Relaxed surfaces of BaMgO2 (Pnma)

Miller indices refer to the conventional cell with roughly a = 5.8 Å, b = 3.5 Å, c = 11.6 Å. A slab's termination, or an adsorbate's site, needn't be the most stable one. Unless it was free, the lattice is the bulk crystal's, which may come from another functional.

A (001) slab with F added as an adsorbate (8 Ba, 1 F, 8 Mg and 16 O atoms, net moment 1 μB), relaxed in r2SCAN with the first 22 atoms held:
33
Lattice="3.6547 5.961 0 -3.6547 5.961 0 0 0 25.8833" pbc="T T F"
O -0.914 5.53 7.072
O 2.741 5.53 7.072
Mg -2.741 5.387 7.638
Mg 0.914 5.387 7.638
Ba -0.914 2.307 7.669
Ba -0.914 8.268 7.669
O 0.914 3.816 8.931
O 0.914 9.777 8.931
O -2.741 6.947 9.003
O 0.914 6.947 9.003
Ba -0.914 5.386 10.157
Ba 2.741 5.386 10.157
Mg 0.914 2.513 10.525
Mg 0.914 8.474 10.525
O -0.914 1.921 11.34
O -0.914 7.882 11.34
O 0.914 4.04 12.043
O 0.914 10.001 12.043
Mg -0.914 3.448 12.858
Mg -0.914 9.409 12.858
Ba -2.741 6.536 13.227
Ba 0.914 6.536 13.227
O 2.744 4.982 14.299
O -0.917 2.144 14.393
O -0.916 4.987 14.354
O -0.918 8.128 14.46
Mg -0.917 6.528 15.699
Ba 0.917 3.712 15.796
Ba 0.906 9.657 15.793
Mg 2.735 6.936 16.059
O -2.751 6.308 16.223
O 0.911 6.318 16.226
F -0.91 2.559 17.231

A (001) slab (8 Ba, 8 Mg and 16 O atoms), relaxed in r2SCAN with the first 22 atoms held:
32
Lattice="3.6547 5.961 0 -3.6547 5.961 0 0 0 25.8833" pbc="T T F"
O -0.914 5.53 7.072
O 2.741 5.53 7.072
Mg -2.741 5.387 7.638
Mg 0.914 5.387 7.638
Ba -0.914 2.307 7.669
Ba -0.914 8.268 7.669
O 0.914 3.816 8.931
O 0.914 9.777 8.931
O -2.741 6.947 9.003
O 0.914 6.947 9.003
Ba -0.914 5.386 10.157
Ba 2.741 5.386 10.157
Mg 0.914 2.513 10.525
Mg 0.914 8.474 10.525
O -0.914 1.921 11.34
O -0.914 7.882 11.34
O 0.914 4.04 12.043
O 0.914 10.001 12.043
Mg -0.914 3.448 12.858
Mg -0.914 9.409 12.858
Ba -2.741 6.536 13.227
Ba 0.914 6.536 13.227
O -0.914 4.973 14.376
O 2.741 4.97 14.377
O -0.912 2.142 14.455
O -0.915 8.102 14.454
Ba 0.913 3.658 15.714
Mg -0.915 6.531 15.744
Mg 2.742 6.53 15.743
Ba 0.914 9.616 15.715
O -2.741 6.371 16.312
O 0.914 6.378 16.31

A (001) slab with F added as an adsorbate (8 Ba, 1 F, 8 Mg and 16 O atoms, net moment 1 μB), relaxed in HSE06+D4 with the first 22 atoms held:
33
Lattice="3.6547 5.961 0 -3.6547 5.961 0 0 0 25.8833" pbc="T T F"
O -0.914 5.53 7.072
O 2.741 5.53 7.072
Mg -2.741 5.387 7.638
Mg 0.914 5.387 7.638
Ba -0.914 2.307 7.669
Ba -0.914 8.268 7.669
O 0.914 3.816 8.931
O 0.914 9.777 8.931
O -2.741 6.947 9.003
O 0.914 6.947 9.003
Ba -0.914 5.386 10.157
Ba 2.741 5.386 10.157
Mg 0.914 2.513 10.525
Mg 0.914 8.474 10.525
O -0.914 1.921 11.34
O -0.914 7.882 11.34
O 0.914 4.04 12.043
O 0.914 10.001 12.043
Mg -0.914 3.448 12.858
Mg -0.914 9.409 12.858
Ba -2.741 6.536 13.227
Ba 0.914 6.536 13.227
O -0.929 4.981 14.324
O -0.936 2.124 14.371
O 2.863 5.066 14.492
O -1 8.115 14.455
Mg -0.969 6.487 15.637
Ba 0.87 3.782 15.757
Ba 0.917 9.418 15.775
Mg 2.667 6.804 15.946
O -2.83 6.119 16.212
O 0.814 6.395 16.211
F -0.783 2.42 17.178

A (001) slab (8 Ba, 8 Mg and 16 O atoms), relaxed in HSE06+D4 with the first 22 atoms held:
32
Lattice="3.6547 5.961 0 -3.6547 5.961 0 0 0 25.8833" pbc="T T F"
O -0.914 5.53 7.072
O 2.741 5.53 7.072
Mg -2.741 5.387 7.638
Mg 0.914 5.387 7.638
Ba -0.914 2.307 7.669
Ba -0.914 8.268 7.669
O 0.914 3.816 8.931
O 0.914 9.777 8.931
O -2.741 6.947 9.003
O 0.914 6.947 9.003
Ba -0.914 5.386 10.157
Ba 2.741 5.386 10.157
Mg 0.914 2.513 10.525
Mg 0.914 8.474 10.525
O -0.914 1.921 11.34
O -0.914 7.882 11.34
O 0.914 4.04 12.043
O 0.914 10.001 12.043
Mg -0.914 3.448 12.858
Mg -0.914 9.409 12.858
Ba -2.741 6.536 13.227
Ba 0.914 6.536 13.227
O -0.914 2.15 14.446
O -0.914 4.981 14.351
O 2.741 4.981 14.351
O -0.914 8.111 14.446
Ba 0.914 3.676 15.665
Mg -0.914 6.535 15.726
Mg 2.741 6.535 15.726
Ba 0.914 9.637 15.665
O -2.741 6.36 16.278
O 0.914 6.36 16.278
